Relaxed structures: R-3m NaHoS2(0001) on I-42m Ag2BaGeS4(100)

4 cells of NaHoS2(0001) on 1 of Ag2BaGeS4(100), with [1-100] along [010]; the film is strained by +1.7% and +0.0% in the plane and −0.6% along its normal. The learned potential PET-MAD placed the film on the substrate, for up to three pairs of terminations. DFT then relaxed up to 6 Å on each side of the interface, with the rest of the substrate held and the rest of the film rigid, and the same atoms of each slab alone.

The interface (14 Ag, 7 Ba, 7 Ge, 12 Ho, 12 Na and 52 S atoms), relaxed in r2SCAN+rVV10:
104
Lattice="6.8125 0 0 0 8.0011 0 0 0 57.6" pbc="T T F"
S 1.235 2.613 6.963
S 5.571 5.387 6.964
Ge 6.81 4.001 8.154
Ag 3.254 2.575 8.361
Ag 3.553 5.416 8.362
Ba 0.004 7.997 8.395
S 5.453 2.768 9.49
S 1.356 5.232 9.489
S 2.095 1.252 10.464
S 4.718 6.751 10.464
Ge 3.406 0.001 11.735
Ag 6.772 1.869 11.689
Ag 0.035 6.132 11.691
Ba 3.408 4.003 11.779
S 4.7 1.251 13.034
S 2.113 6.75 13.034
S 1.293 2.75 13.854
S 5.519 5.252 13.854
Ba 0 0 15.147
Ag 3.406 2 15.147
Ge 0 4.001 15.147
Ag 3.406 6.001 15.147
S 5.519 2.75 16.44
S 1.293 5.252 16.44
S 2.113 1.251 17.26
S 4.7 6.75 17.26
Ge 3.406 0 18.553
Ag 0 2 18.553
Ba 3.406 4.001 18.553
Ag 0 6.001 18.553
S 4.7 1.251 19.846
S 2.113 6.75 19.846
S 1.293 2.75 20.666
S 5.519 5.252 20.666
Ba 0 0 21.959
Ag 3.406 2 21.959
Ge 0 4.001 21.959
Ag 3.406 6.001 21.959
S 5.519 2.75 23.253
S 1.293 5.252 23.253
S 2.113 1.251 24.072
S 4.7 6.75 24.072
Ba 3.397 3.998 25.319
Ag 0.031 1.627 25.412
Ag 6.796 6.379 25.399
Ge 3.397 7.993 25.38
S 4.732 1.219 26.666
S 2.077 6.784 26.686
S 5.498 5.301 27.62
S 1.321 2.638 27.678
Ag 3.567 2.517 28.678
Ag 3.302 5.404 28.694
Ge 6.795 3.983 28.928
Ba 6.713 8 29.051
S 1.315 5.326 30.103
S 5.487 2.722 30.186
Na 2.897 3.482 31.671
Na 2.896 7.347 31.772
S 4.006 1.406 33.088
S 4.044 5.421 33.13
S 0.601 7.456 33.082
S 0.64 3.412 33.188
Ho 1.723 1.43 34.629
Ho 5.187 3.415 34.592
Ho 1.725 5.415 34.623
Ho 5.171 7.425 34.602
S 6.26 1.413 36.112
S 2.898 3.425 36.103
S 6.269 5.429 36.101
S 2.881 7.422 36.098
Na 4.005 1.421 37.874
Na 0.599 3.422 37.874
Na 4.005 5.422 37.874
Na 0.599 7.422 37.874
S 1.741 1.421 39.638
S 5.148 3.421 39.638
S 1.741 5.422 39.638
S 5.148 7.422 39.638
Ho 6.278 1.421 41.13
Ho 2.871 3.422 41.13
Ho 6.278 5.422 41.13
Ho 2.871 7.422 41.13
S 3.999 1.421 42.621
S 0.592 3.421 42.621
S 3.999 5.421 42.621
S 0.592 7.422 42.621
Na 1.734 1.421 44.385
Na 5.141 3.422 44.385
Na 1.734 5.422 44.385
Na 5.141 7.422 44.385
S 6.298 1.421 46.158
S 2.843 3.422 46.161
S 6.298 5.422 46.158
S 2.843 7.423 46.161
Ho 4.017 1.419 47.637
Ho 4.017 5.419 47.637
Ho 0.565 3.418 47.695
Ho 0.565 7.418 47.695
S 5.113 3.421 49.149
S 5.113 7.422 49.149
S 1.732 1.42 49.209
S 1.732 5.421 49.209
Na 2.869 3.42 50.555
Na 2.869 7.421 50.555

The strained slab of R-3m NaHoS2(0001) alone (12 Ho, 12 Na and 24 S atoms), relaxed in r2SCAN+rVV10:
48
Lattice="6.8125 0 0 0 8.0011 0 0 0 32" pbc="T T F"
Na 2.851 3.423 6.606
Na 2.851 7.424 6.606
S 3.996 1.423 7.948
S 3.996 5.423 7.948
S 0.607 3.423 8.008
S 0.607 7.424 8.008
Ho 5.159 3.423 9.448
Ho 5.159 7.423 9.449
Ho 1.703 1.423 9.496
Ho 1.703 5.423 9.497
S 6.238 1.423 10.963
S 2.876 3.423 10.965
S 6.238 5.423 10.963
S 2.876 7.424 10.965
Na 3.986 1.424 12.742
Na 0.58 3.424 12.742
Na 3.986 5.425 12.742
Na 0.58 7.425 12.742
S 1.722 1.424 14.506
S 5.128 3.424 14.506
S 1.722 5.424 14.506
S 5.128 7.425 14.506
Ho 6.258 1.424 15.998
Ho 2.852 3.424 15.998
Ho 6.258 5.425 15.998
Ho 2.852 7.425 15.998
S 3.979 1.423 17.489
S 0.573 3.424 17.489
S 3.979 5.424 17.489
S 0.573 7.424 17.489
Na 1.715 1.424 19.253
Na 5.121 3.424 19.253
Na 1.715 5.425 19.253
Na 5.121 7.425 19.253
S 6.278 1.424 21.026
S 2.824 3.425 21.029
S 6.278 5.424 21.026
S 2.824 7.425 21.029
Ho 3.998 1.421 22.505
Ho 3.998 5.422 22.505
Ho 0.546 3.42 22.563
Ho 0.546 7.421 22.563
S 5.094 3.424 24.017
S 5.094 7.425 24.017
S 1.713 1.423 24.077
S 1.713 5.423 24.077
Na 2.849 3.423 25.423
Na 2.849 7.423 25.423
